Relaxed crystal structures

Pb15Zr16OsO48 (P1), relaxed in r2SCAN:
{"group": "P1", "cell": {"a": 11.781, "b": 11.783, "c": 11.843, "alpha": 60.2, "beta": 90.35, "gamma": 60.27}, "sites": [["Os", "1a", 0.095, 0.0181, 1.0784], ["Pb", "1a", 0.257, -0.0014, 0.278], ["Pb", "1a", 0.5197, -0.0014, 0.5262], ["Pb", "1a", 0.7292, -0.0087, 0.778], ["Pb", "1a", 0.7693, 0.454, 0.7696], ["Pb", "1a", 0.0068, 0.4749, 0.0422], ["Pb", "1a", 0.2757, 0.4512, 0.2772], ["Pb", "1a", 0.5097, 0.4687, 0.5405], ["Pb", "1a", 0.2582, -0.0376, 0.7812], ["Pb", "1a", 0.5289, -0.0484, 0.0259], ["Pb", "1a", 0.759, -0.0293, 0.2909], ["Pb", "1a", 0.0283, -0.0461, 0.5273], ["Pb", "1a", -0.0148, 0.4899, 0.5281], ["Pb", "1a", 0.2675, 0.4983, 0.7757], ["Pb", "1a", 0.4821, 0.4859, 0.0231], ["Pb", "1a", 0.77, 0.4986, 0.2766], ["Zr", "1a", 0.1297, 0.2491, 0.8761], ["Zr", "1a", 0.377, 0.2412, 0.1261], ["Zr", "1a", 0.6304, 0.2489, 0.3784], ["Zr", "1a", 0.8783, 0.2386, 0.6298], ["Zr", "1a", 0.8777, 0.7436, 0.6334], ["Zr", "1a", 0.116, 0.752, 0.8788], ["Zr", "1a", 0.382, 0.7403, 0.1278], ["Zr", "1a", 0.6201, 0.75, 0.3771], ["Zr", "1a", 0.3658, 0.2544, 0.626], ["Zr", "1a", 0.6292, 0.2429, 0.8842], ["Zr", "1a", 0.8616, 0.258, 0.125], ["Zr", "1a", 0.125, 0.2447, 0.3836], ["Zr", "1a", 0.1239, 0.7445, 0.3742], ["Zr", "1a", 0.3795, 0.749, 0.6253], ["Zr", "1a", 0.6263, 0.741, 0.8763], ["Zr", "1a", 0.882, 0.7523, 0.1276], ["O", "1a", -0.0285, 0.2609, -0.0284], ["O", "1a", 0.2274, 0.0004, -0.031], ["O", "1a", -0.0192, 0.289, 0.7226], ["O", "1a", 0.2375, 0.2859, 0.2355], ["O", "1a", 0.5189, 0.0013, 0.252], ["O", "1a", 0.2396, 0.2444, 0.0113], ["O", "1a", 0.4796, 0.2551, 0.4737], ["O", "1a", 0.7225, 0.0033, 0.4769], ["O", "1a", 0.4832, 0.2858, 0.2225], ["O", "1a", 0.7355, 0.2882, 0.7339], ["O", "1a", 0.0215, -0.0005, 0.7473], ["O", "1a", 0.7387, 0.2483, 0.5103], ["O", "1a", 0.7306, 0.7644, 0.7275], ["O", "1a", 0.004, 0.5041, 0.7362], ["O", "1a", 0.7752, 0.7415, 0.4784], ["O", "1a", 0.0036, 0.7333, 0.0041], ["O", "1a", 0.2549, 0.5058, -0.0268], ["O", "1a", -0.0147, 0.7788, 0.7312], ["O", "1a", 0.2192, 0.7784, 0.2122], ["O", "1a", 0.5013, 0.5025, 0.2388], ["O", "1a", 0.2783, 0.7378, -0.0247], ["O", "1a", 0.5096, 0.7393, 0.5072], ["O", "1a", 0.7543, 0.5059, 0.4753], ["O", "1a", 0.4785, 0.7826, 0.2314], ["O", "1a", 0.2492, 0.2496, 0.7471], ["O", "1a", 0.5035, 0.0079, 0.7229], ["O", "1a", 0.2318, 0.2864, 0.4765], ["O", "1a", 0.4812, 0.2661, -0.0222], ["O", "1a", 0.7491, 0.0027, -0.0118], ["O", "1a", 0.5227, 0.2418, 0.7296], ["O", "1a", 0.7527, 0.2392, 0.2526], ["O", "1a", -0.0097, 0.0096, 0.2106], ["O", "1a", 0.7213, 0.2974, -0.0255], ["O", "1a", -0.0195, 0.267, 0.4795], ["O", "1a", 0.252, 0.0039, 0.5022], ["O", "1a", 0.0249, 0.2356, 0.2328], ["O", "1a", -0.0097, 0.7883, 0.4844], ["O", "1a", 0.2688, 0.5064, 0.4981], ["O", "1a", -0.0109, 0.733, 0.2742], ["O", "1a", 0.2298, 0.7528, 0.7227], ["O", "1a", 0.4707, 0.5043, 0.7241], ["O", "1a", 0.2318, 0.7988, 0.4599], ["O", "1a", 0.4932, 0.781, -0.0104], ["O", "1a", 0.7678, 0.503, 0.0078], ["O", "1a", 0.4858, 0.7459, 0.7634], ["O", "1a", 0.7279, 0.754, 0.2222], ["O", "1a", -0.0305, 0.5048, 0.2253], ["O", "1a", 0.7316, 0.7892, -0.0299]]}

Pb16Zr15MoO48 (P1), relaxed in r2SCAN:
{"group": "P1", "cell": {"a": 11.823, "b": 11.828, "c": 11.743, "alpha": 60.22, "beta": 90.05, "gamma": 59.56}, "sites": [["Pb", "1a", 0, 0, 0], ["Pb", "1a", 0.2477, 0.0015, 0.2482], ["Pb", "1a", 0.4974, 0.0005, 0.5003], ["Pb", "1a", 0.7482, 0, 0.7508], ["Pb", "1a", 0.768, 0.4849, 0.7578], ["Pb", "1a", 0.0004, 0.4952, -0.0059], ["Pb", "1a", 0.2489, 0.499, 0.2504], ["Pb", "1a", 0.4986, 0.4992, 0.501], ["Pb", "1a", 0.2505, -0.0013, 0.7467], ["Pb", "1a", 0.4984, 0.001, -0.0029], ["Pb", "1a", 0.749, -0.0018, 0.2491], ["Pb", "1a", 0.0028, -0.0052, 0.5019], ["Pb", "1a", 0.0003, 0.4978, 0.5011], ["Pb", "1a", 0.2482, 0.4983, 0.75], ["Pb", "1a", 0.5003, 0.4966, 0.0005], ["Pb", "1a", 0.7472, 0.4991, 0.2468], ["Mo", "1a", 0.1386, 0.2726, 0.8624], ["Zr", "1a", 0.3838, 0.2718, 0.1131], ["Zr", "1a", 0.6352, 0.2704, 0.3648], ["Zr", "1a", 0.8845, 0.2728, 0.613], ["Zr", "1a", 0.8854, 0.7708, 0.6152], ["Zr", "1a", 0.1355, 0.7722, 0.8647], ["Zr", "1a", 0.3844, 0.774, 0.1133], ["Zr", "1a", 0.635, 0.772, 0.3644], ["Zr", "1a", 0.3846, 0.2718, 0.6147], ["Zr", "1a", 0.6347, 0.273, 0.8637], ["Zr", "1a", 0.8856, 0.271, 0.1141], ["Zr", "1a", 0.1346, 0.2732, 0.3627], ["Zr", "1a", 0.1358, 0.7717, 0.3644], ["Zr", "1a", 0.3884, 0.7692, 0.6147], ["Zr", "1a", 0.6353, 0.7719, 0.8636], ["Zr", "1a", 0.8855, 0.7719, 0.1139], ["O", "1a", -0.0087, 0.3112, -0.0358], ["O", "1a", 0.2649, 0.0404, -0.002], ["O", "1a", 0.0241, 0.286, 0.7297], ["O", "1a", 0.2826, 0.2721, 0.2538], ["O", "1a", 0.5293, 0.0304, 0.2178], ["O", "1a", 0.2452, 0.3021, -0.0245], ["O", "1a", 0.4938, 0.3134, 0.4648], ["O", "1a", 0.7733, 0.0286, 0.503], ["O", "1a", 0.5286, 0.2784, 0.2209], ["O", "1a", 0.7842, 0.2722, 0.7559], ["O", "1a", 0.0284, 0.0317, 0.7187], ["O", "1a", 0.7483, 0.3056, 0.4763], ["O", "1a", 0.7866, 0.7703, 0.7586], ["O", "1a", 0.0276, 0.5243, 0.7302], ["O", "1a", 0.748, 0.8041, 0.4778], ["O", "1a", -0.0073, 0.8136, -0.0362], ["O", "1a", 0.2728, 0.5297, -0.0008], ["O", "1a", 0.0334, 0.7766, 0.7204], ["O", "1a", 0.2853, 0.7722, 0.2567], ["O", "1a", 0.527, 0.5327, 0.2179], ["O", "1a", 0.2459, 0.8082, -0.0239], ["O", "1a", 0.4909, 0.815, 0.4619], ["O", "1a", 0.7752, 0.5299, 0.5015], ["O", "1a", 0.5283, 0.7833, 0.2172], ["O", "1a", 0.2785, 0.2707, 0.7513], ["O", "1a", 0.5252, 0.0304, 0.7126], ["O", "1a", 0.2441, 0.3169, 0.4688], ["O", "1a", 0.4946, 0.3106, -0.0337], ["O", "1a", 0.7776, 0.0304, 0.0083], ["O", "1a", 0.5353, 0.2672, 0.7263], ["O", "1a", 0.7798, 0.2763, 0.2519], ["O", "1a", 0.0232, 0.0291, 0.2156], ["O", "1a", 0.7408, 0.3158, -0.0279], ["O", "1a", 0.0011, 0.3087, 0.4731], ["O", "1a", 0.2773, 0.0319, 0.5072], ["O", "1a", 0.0333, 0.2689, 0.2266], ["O", "1a", -0.0017, 0.8052, 0.4702], ["O", "1a", 0.2791, 0.5297, 0.5088], ["O", "1a", 0.0371, 0.7685, 0.2249], ["O", "1a", 0.2828, 0.7769, 0.7528], ["O", "1a", 0.5199, 0.5296, 0.7137], ["O", "1a", 0.2404, 0.8178, 0.472], ["O", "1a", 0.4935, 0.8139, -0.0354], ["O", "1a", 0.776, 0.5305, 0.0071], ["O", "1a", 0.534, 0.7728, 0.7229], ["O", "1a", 0.7847, 0.773, 0.2554], ["O", "1a", 0.0246, 0.5306, 0.2157], ["O", "1a", 0.7389, 0.8188, -0.028]]}

Pb15Zr16TiO48 (P1), relaxed in r2SCAN:
{"group": "P1", "cell": {"a": 11.769, "b": 11.839, "c": 11.805, "alpha": 59.47, "beta": 90.01, "gamma": 60.24}, "sites": [["Ti", "1a", 0.0887, -0.0143, 0.9554], ["Pb", "1a", 0.2555, -0.0212, 0.2398], ["Pb", "1a", 0.5136, -0.0242, 0.4884], ["Pb", "1a", 0.7567, -0.0235, 0.735], ["Pb", "1a", 0.7575, 0.4759, 0.7425], ["Pb", "1a", 0.0081, 0.4746, -0.006], ["Pb", "1a", 0.2588, 0.4801, 0.2344], ["Pb", "1a", 0.5156, 0.4634, 0.5023], ["Pb", "1a", 0.2624, -0.0228, 0.7347], ["Pb", "1a", 0.5234, -0.0284, -0.0082], ["Pb", "1a", 0.756, -0.0268, 0.2402], ["Pb", "1a", 0.0082, -0.0261, 0.4889], ["Pb", "1a", 0.0049, 0.4839, 0.4822], ["Pb", "1a", 0.2638, 0.4817, 0.7312], ["Pb", "1a", 0.5024, 0.4809, -0.0147], ["Pb", "1a", 0.7669, 0.4742, 0.2408], ["Zr", "1a", 0.1266, 0.2548, 0.8734], ["Zr", "1a", 0.3752, 0.2484, 0.125], ["Zr", "1a", 0.6251, 0.2495, 0.3739], ["Zr", "1a", 0.8775, 0.2439, 0.6317], ["Zr", "1a", 0.8777, 0.7477, 0.6235], ["Zr", "1a", 0.1239, 0.7497, 0.8765], ["Zr", "1a", 0.3829, 0.7431, 0.1298], ["Zr", "1a", 0.625, 0.7453, 0.3778], ["Zr", "1a", 0.373, 0.2496, 0.6238], ["Zr", "1a", 0.6288, 0.2447, 0.8782], ["Zr", "1a", 0.8727, 0.2489, 0.1243], ["Zr", "1a", 0.1245, 0.2498, 0.3753], ["Zr", "1a", 0.1214, 0.7555, 0.3629], ["Zr", "1a", 0.3733, 0.75, 0.6226], ["Zr", "1a", 0.6248, 0.7485, 0.8748], ["Zr", "1a", 0.8802, 0.7516, 0.1203], ["O", "1a", 0.0168, 0.25, 0.027], ["O", "1a", 0.2517, 0.0074, 0.0022], ["O", "1a", -0.0147, 0.2331, 0.7935], ["O", "1a", 0.2213, 0.2949, 0.2294], ["O", "1a", 0.4781, 0.0056, 0.2699], ["O", "1a", 0.238, 0.2804, -0.0122], ["O", "1a", 0.5191, 0.2448, 0.5277], ["O", "1a", 0.7623, 0.0062, 0.5114], ["O", "1a", 0.4832, 0.2494, 0.2742], ["O", "1a", 0.7195, 0.2963, 0.729], ["O", "1a", -0.0056, 0.0018, 0.7885], ["O", "1a", 0.7438, 0.2709, 0.4965], ["O", "1a", 0.7306, 0.7868, 0.7368], ["O", "1a", -0.024, 0.5067, 0.7649], ["O", "1a", 0.7362, 0.7853, 0.4843], ["O", "1a", 0.0242, 0.7229, 0.0291], ["O", "1a", 0.2712, 0.5052, 0.0105], ["O", "1a", -0.0159, 0.7605, 0.7621], ["O", "1a", 0.2021, 0.8157, 0.2044], ["O", "1a", 0.4802, 0.5039, 0.2726], ["O", "1a", 0.2489, 0.7706, -0.0102], ["O", "1a", 0.5202, 0.7432, 0.5286], ["O", "1a", 0.7711, 0.5022, 0.5183], ["O", "1a", 0.4761, 0.7557, 0.2738], ["O", "1a", 0.2246, 0.2918, 0.7301], ["O", "1a", 0.4787, 0.0074, 0.7626], ["O", "1a", 0.2329, 0.2925, 0.4801], ["O", "1a", 0.5182, 0.2458, 0.0261], ["O", "1a", 0.758, 0.0047, 0.0171], ["O", "1a", 0.4836, 0.2537, 0.7697], ["O", "1a", 0.7267, 0.2887, 0.2342], ["O", "1a", -0.0258, 0.0081, 0.2666], ["O", "1a", 0.7326, 0.2935, -0.0208], ["O", "1a", 0.0202, 0.2418, 0.5308], ["O", "1a", 0.2693, 0.0075, 0.512], ["O", "1a", -0.0156, 0.2491, 0.2745], ["O", "1a", 0.0171, 0.7489, 0.52], ["O", "1a", 0.2676, 0.5125, 0.5083], ["O", "1a", -0.0181, 0.7423, 0.2782], ["O", "1a", 0.2253, 0.7924, 0.7302], ["O", "1a", 0.4711, 0.5082, 0.7649], ["O", "1a", 0.2371, 0.7908, 0.4746], ["O", "1a", 0.5196, 0.7483, 0.0255], ["O", "1a", 0.7705, 0.5071, 0.0178], ["O", "1a", 0.488, 0.7448, 0.774], ["O", "1a", 0.7223, 0.7869, 0.2343], ["O", "1a", -0.0305, 0.5075, 0.267], ["O", "1a", 0.7328, 0.792, -0.0173]]}

Pb15Zr16TiO48 (P1), no spin, relaxed in r2SCAN:
{"group": "P1", "cell": {"a": 11.767, "b": 11.857, "c": 11.822, "alpha": 59.58, "beta": 89.66, "gamma": 60.06}, "sites": [["Ti", "1a", 0.0887, 0.0049, 0.9176], ["Pb", "1a", 0.2257, 0.0033, 0.2305], ["Pb", "1a", 0.5241, -0.0008, 0.482], ["Pb", "1a", 0.7318, -0.0004, 0.7292], ["Pb", "1a", 0.7409, 0.4889, 0.7385], ["Pb", "1a", 0.0112, 0.4649, 0.0263], ["Pb", "1a", 0.2627, 0.47, 0.2469], ["Pb", "1a", 0.5072, 0.4636, 0.5197], ["Pb", "1a", 0.2625, -0.0048, 0.7518], ["Pb", "1a", 0.5217, -0.0312, -0.0046], ["Pb", "1a", 0.7684, -0.0436, 0.2707], ["Pb", "1a", 0.0093, -0.0269, 0.4909], ["Pb", "1a", -0.0212, 0.5083, 0.4726], ["Pb", "1a", 0.2751, 0.4984, 0.7337], ["Pb", "1a", 0.4853, 0.5015, -0.026], ["Pb", "1a", 0.7747, 0.4976, 0.2327], ["Zr", "1a", 0.124, 0.265, 0.8728], ["Zr", "1a", 0.3775, 0.2481, 0.1245], ["Zr", "1a", 0.6285, 0.2554, 0.3729], ["Zr", "1a", 0.8697, 0.256, 0.6224], ["Zr", "1a", 0.879, 0.7455, 0.6351], ["Zr", "1a", 0.1217, 0.7497, 0.8776], ["Zr", "1a", 0.3829, 0.7407, 0.1386], ["Zr", "1a", 0.6165, 0.754, 0.3763], ["Zr", "1a", 0.3683, 0.2518, 0.6266], ["Zr", "1a", 0.6314, 0.2414, 0.885], ["Zr", "1a", 0.8686, 0.2535, 0.1232], ["Zr", "1a", 0.1309, 0.2425, 0.386], ["Zr", "1a", 0.1284, 0.748, 0.3735], ["Zr", "1a", 0.3737, 0.76, 0.6244], ["Zr", "1a", 0.6245, 0.7472, 0.8749], ["Zr", "1a", 0.8817, 0.7562, 0.1203], ["O", "1a", 0.0111, 0.2661, 0.0207], ["O", "1a", 0.2165, 0.0075, 0.0187], ["O", "1a", -0.0155, 0.2363, 0.7898], ["O", "1a", 0.2196, 0.3011, 0.2256], ["O", "1a", 0.4915, 0.0054, 0.2746], ["O", "1a", 0.2472, 0.2617, -0.0003], ["O", "1a", 0.5089, 0.2638, 0.5188], ["O", "1a", 0.7299, 0.0084, 0.5225], ["O", "1a", 0.4813, 0.2484, 0.2802], ["O", "1a", 0.7142, 0.3071, 0.7238], ["O", "1a", -0.0119, 0.0075, 0.7862], ["O", "1a", 0.7446, 0.2631, 0.5025], ["O", "1a", 0.764, 0.7571, 0.7713], ["O", "1a", -0.0077, 0.5057, 0.7444], ["O", "1a", 0.7297, 0.7839, 0.499], ["O", "1a", 0.0066, 0.7157, 0.0115], ["O", "1a", 0.274, 0.5065, 0.0081], ["O", "1a", 0.0068, 0.7702, 0.7332], ["O", "1a", 0.2729, 0.75, 0.2807], ["O", "1a", 0.4941, 0.5038, 0.2496], ["O", "1a", 0.2169, 0.7783, 0.0172], ["O", "1a", 0.5143, 0.7168, 0.5213], ["O", "1a", 0.7755, 0.5044, 0.5122], ["O", "1a", 0.5048, 0.7698, 0.2329], ["O", "1a", 0.2535, 0.2282, 0.7615], ["O", "1a", 0.5266, 0.0041, 0.7668], ["O", "1a", 0.2542, 0.2775, 0.4758], ["O", "1a", 0.5144, 0.2514, 0.0207], ["O", "1a", 0.7387, 0.0024, -0.0025], ["O", "1a", 0.4796, 0.2824, 0.7484], ["O", "1a", 0.7608, 0.231, 0.2649], ["O", "1a", 0.0232, 0.0059, 0.2662], ["O", "1a", 0.7451, 0.2791, -0.018], ["O", "1a", 0.0187, 0.2453, 0.5271], ["O", "1a", 0.2489, 0.0045, 0.4797], ["O", "1a", -0.0183, 0.2859, 0.2472], ["O", "1a", -0.029, 0.7974, 0.4782], ["O", "1a", 0.2456, 0.5058, 0.5205], ["O", "1a", -0.008, 0.7643, 0.2523], ["O", "1a", 0.2588, 0.7753, 0.768], ["O", "1a", 0.4728, 0.5079, 0.7729], ["O", "1a", 0.2303, 0.7472, 0.5326], ["O", "1a", 0.4698, 0.7938, -0.0218], ["O", "1a", 0.748, 0.5055, 0.0243], ["O", "1a", 0.5216, 0.7302, 0.7563], ["O", "1a", 0.7585, 0.7652, 0.2701], ["O", "1a", -0.0227, 0.5083, 0.2745], ["O", "1a", 0.7318, 0.7462, 0.0335]]}

Pb16FeZr15O48 (P1), relaxed in r2SCAN:
{"group": "P1", "cell": {"a": 11.801, "b": 11.823, "c": 11.692, "alpha": 60.29, "beta": 89.91, "gamma": 59.56}, "sites": [["Pb", "1a", 0, 0, 0], ["Pb", "1a", 0.2472, 0.0093, 0.2298], ["Pb", "1a", 0.5007, -0.0053, 0.5052], ["Pb", "1a", 0.7542, -0.0081, 0.7582], ["Pb", "1a", 0.7608, 0.4881, 0.7596], ["Pb", "1a", 0.0086, 0.4887, -0.0057], ["Pb", "1a", 0.2525, 0.491, 0.2561], ["Pb", "1a", 0.4967, 0.4968, 0.5019], ["Pb", "1a", 0.253, -0.0031, 0.7479], ["Pb", "1a", 0.4931, 0.0002, 0.0035], ["Pb", "1a", 0.753, -0.0054, 0.2483], ["Pb", "1a", 0.0073, -0.0084, 0.5027], ["Pb", "1a", 0.0123, 0.4866, 0.5211], ["Pb", "1a", 0.2439, 0.4962, 0.7529], ["Pb", "1a", 0.4964, 0.4971, -0.0024], ["Pb", "1a", 0.7393, 0.508, 0.2515], ["Fe", "1a", 0.144, 0.2651, 0.8674], ["Zr", "1a", 0.3876, 0.2636, 0.1165], ["Zr", "1a", 0.6356, 0.2662, 0.3673], ["Zr", "1a", 0.8879, 0.2681, 0.6155], ["Zr", "1a", 0.8855, 0.7734, 0.6135], ["Zr", "1a", 0.1387, 0.7673, 0.8672], ["Zr", "1a", 0.3868, 0.7668, 0.1159], ["Zr", "1a", 0.6416, 0.7646, 0.3703], ["Zr", "1a", 0.387, 0.2641, 0.6222], ["Zr", "1a", 0.6388, 0.2665, 0.867], ["Zr", "1a", 0.8873, 0.2659, 0.1214], ["Zr", "1a", 0.1365, 0.2677, 0.3663], ["Zr", "1a", 0.1395, 0.7679, 0.3661], ["Zr", "1a", 0.3895, 0.7664, 0.6149], ["Zr", "1a", 0.6411, 0.7645, 0.8686], ["Zr", "1a", 0.8907, 0.7635, 0.119], ["O", "1a", 0.0246, 0.2918, -0.0346], ["O", "1a", 0.2844, 0.0185, 0.015], ["O", "1a", 0.042, 0.2698, 0.7476], ["O", "1a", 0.2815, 0.2662, 0.2526], ["O", "1a", 0.5264, 0.0224, 0.2149], ["O", "1a", 0.2525, 0.2905, -0.027], ["O", "1a", 0.4993, 0.3054, 0.4755], ["O", "1a", 0.7784, 0.0284, 0.5102], ["O", "1a", 0.5255, 0.269, 0.2319], ["O", "1a", 0.785, 0.2677, 0.7549], ["O", "1a", 0.0332, 0.0258, 0.7232], ["O", "1a", 0.7524, 0.3074, 0.4745], ["O", "1a", 0.7894, 0.7728, 0.7587], ["O", "1a", 0.0282, 0.5327, 0.7198], ["O", "1a", 0.743, 0.8113, 0.4766], ["O", "1a", -0.0062, 0.8062, -0.0366], ["O", "1a", 0.2758, 0.5226, -0.0022], ["O", "1a", 0.0405, 0.7734, 0.7176], ["O", "1a", 0.2953, 0.7602, 0.2666], ["O", "1a", 0.5326, 0.5221, 0.225], ["O", "1a", 0.2488, 0.7954, -0.0145], ["O", "1a", 0.4967, 0.8062, 0.4672], ["O", "1a", 0.7864, 0.5219, 0.5122], ["O", "1a", 0.5486, 0.7547, 0.2305], ["O", "1a", 0.2699, 0.2664, 0.757], ["O", "1a", 0.5262, 0.0237, 0.7229], ["O", "1a", 0.2543, 0.3031, 0.474], ["O", "1a", 0.5068, 0.2989, -0.0215], ["O", "1a", 0.7809, 0.0237, 0.0079], ["O", "1a", 0.5276, 0.2693, 0.732], ["O", "1a", 0.7809, 0.2646, 0.252], ["O", "1a", 0.0343, 0.0254, 0.2124], ["O", "1a", 0.7593, 0.2985, -0.025], ["O", "1a", 0.012, 0.2978, 0.4856], ["O", "1a", 0.2781, 0.0251, 0.5127], ["O", "1a", 0.0349, 0.2676, 0.2251], ["O", "1a", -0.0104, 0.8166, 0.4585], ["O", "1a", 0.2741, 0.5246, 0.5089], ["O", "1a", 0.0413, 0.7672, 0.2225], ["O", "1a", 0.2928, 0.7674, 0.7626], ["O", "1a", 0.5315, 0.5238, 0.7258], ["O", "1a", 0.243, 0.8014, 0.4862], ["O", "1a", 0.5039, 0.7923, -0.0255], ["O", "1a", 0.7885, 0.5191, -0.0061], ["O", "1a", 0.5404, 0.7693, 0.7231], ["O", "1a", 0.7909, 0.7681, 0.2612], ["O", "1a", 0.0316, 0.5227, 0.2218], ["O", "1a", 0.7485, 0.8021, -0.0194]]}

Pb16MnZr15O48 (P1), relaxed in r2SCAN:
{"group": "P1", "cell": {"a": 11.797, "b": 11.784, "c": 11.707, "alpha": 60.27, "beta": 90, "gamma": 59.49}, "sites": [["Pb", "1a", 0, 0, 0], ["Pb", "1a", 0.2485, 0.0011, 0.2469], ["Pb", "1a", 0.4988, -0.0037, 0.5014], ["Pb", "1a", 0.7531, -0.0081, 0.7564], ["Pb", "1a", 0.7574, 0.4932, 0.7532], ["Pb", "1a", 0.0052, 0.49, -0.0073], ["Pb", "1a", 0.2453, 0.4997, 0.25], ["Pb", "1a", 0.4966, 0.4986, 0.5048], ["Pb", "1a", 0.2424, 0.0127, 0.761], ["Pb", "1a", 0.4846, 0.0112, -0.0035], ["Pb", "1a", 0.7497, -0.0047, 0.2499], ["Pb", "1a", 0.0014, -0.0075, 0.5041], ["Pb", "1a", 0.0084, 0.4873, 0.5162], ["Pb", "1a", 0.2473, 0.4926, 0.7527], ["Pb", "1a", 0.4964, 0.4986, -0.0025], ["Pb", "1a", 0.7494, 0.493, 0.2513], ["Mn", "1a", 0.138, 0.2727, 0.8639], ["Zr", "1a", 0.3833, 0.2687, 0.1143], ["Zr", "1a", 0.6338, 0.2659, 0.3667], ["Zr", "1a", 0.8843, 0.2699, 0.6146], ["Zr", "1a", 0.8867, 0.7646, 0.6176], ["Zr", "1a", 0.1363, 0.77, 0.8647], ["Zr", "1a", 0.3866, 0.7682, 0.1166], ["Zr", "1a", 0.6366, 0.768, 0.3655], ["Zr", "1a", 0.3848, 0.2675, 0.6172], ["Zr", "1a", 0.6359, 0.2694, 0.8654], ["Zr", "1a", 0.8869, 0.2681, 0.1152], ["Zr", "1a", 0.1351, 0.269, 0.3657], ["Zr", "1a", 0.1358, 0.7691, 0.3653], ["Zr", "1a", 0.3852, 0.7706, 0.6167], ["Zr", "1a", 0.6354, 0.7688, 0.8664], ["Zr", "1a", 0.8854, 0.7678, 0.1162], ["O", "1a", 0.0134, 0.2949, -0.0348], ["O", "1a", 0.2632, 0.0462, -0.0157], ["O", "1a", 0.0391, 0.27, 0.7385], ["O", "1a", 0.2841, 0.2638, 0.256], ["O", "1a", 0.5309, 0.0273, 0.2153], ["O", "1a", 0.2509, 0.29, -0.0256], ["O", "1a", 0.4983, 0.3013, 0.473], ["O", "1a", 0.7771, 0.0237, 0.5017], ["O", "1a", 0.5291, 0.2713, 0.2244], ["O", "1a", 0.7863, 0.2631, 0.7583], ["O", "1a", 0.0307, 0.0276, 0.718], ["O", "1a", 0.7526, 0.3004, 0.4756], ["O", "1a", 0.7851, 0.7715, 0.757], ["O", "1a", 0.0271, 0.5138, 0.7353], ["O", "1a", 0.7467, 0.8018, 0.4794], ["O", "1a", -0.0095, 0.8145, -0.0377], ["O", "1a", 0.2709, 0.5255, 0.0046], ["O", "1a", 0.0317, 0.773, 0.7229], ["O", "1a", 0.2834, 0.7728, 0.2552], ["O", "1a", 0.5259, 0.5275, 0.223], ["O", "1a", 0.2444, 0.8077, -0.0233], ["O", "1a", 0.4911, 0.8149, 0.4613], ["O", "1a", 0.7741, 0.5249, 0.5082], ["O", "1a", 0.5246, 0.7832, 0.2181], ["O", "1a", 0.2669, 0.2758, 0.7502], ["O", "1a", 0.5211, 0.0261, 0.719], ["O", "1a", 0.2432, 0.3137, 0.4714], ["O", "1a", 0.493, 0.3131, -0.0344], ["O", "1a", 0.7762, 0.0272, 0.0116], ["O", "1a", 0.5296, 0.2678, 0.7296], ["O", "1a", 0.7793, 0.2752, 0.249], ["O", "1a", 0.0229, 0.0259, 0.2173], ["O", "1a", 0.7455, 0.3115, -0.0286], ["O", "1a", -0.0003, 0.3083, 0.4741], ["O", "1a", 0.2779, 0.0275, 0.5095], ["O", "1a", 0.0339, 0.2654, 0.2275], ["O", "1a", 0.0014, 0.7958, 0.4749], ["O", "1a", 0.2804, 0.5259, 0.5077], ["O", "1a", 0.0391, 0.7634, 0.2258], ["O", "1a", 0.2885, 0.7592, 0.7609], ["O", "1a", 0.5277, 0.5271, 0.7119], ["O", "1a", 0.2434, 0.8123, 0.4732], ["O", "1a", 0.4966, 0.8031, -0.0299], ["O", "1a", 0.784, 0.5242, 0.0012], ["O", "1a", 0.5408, 0.7632, 0.7249], ["O", "1a", 0.7866, 0.7667, 0.2588], ["O", "1a", 0.0283, 0.5262, 0.2142], ["O", "1a", 0.7435, 0.8115, -0.027]]}
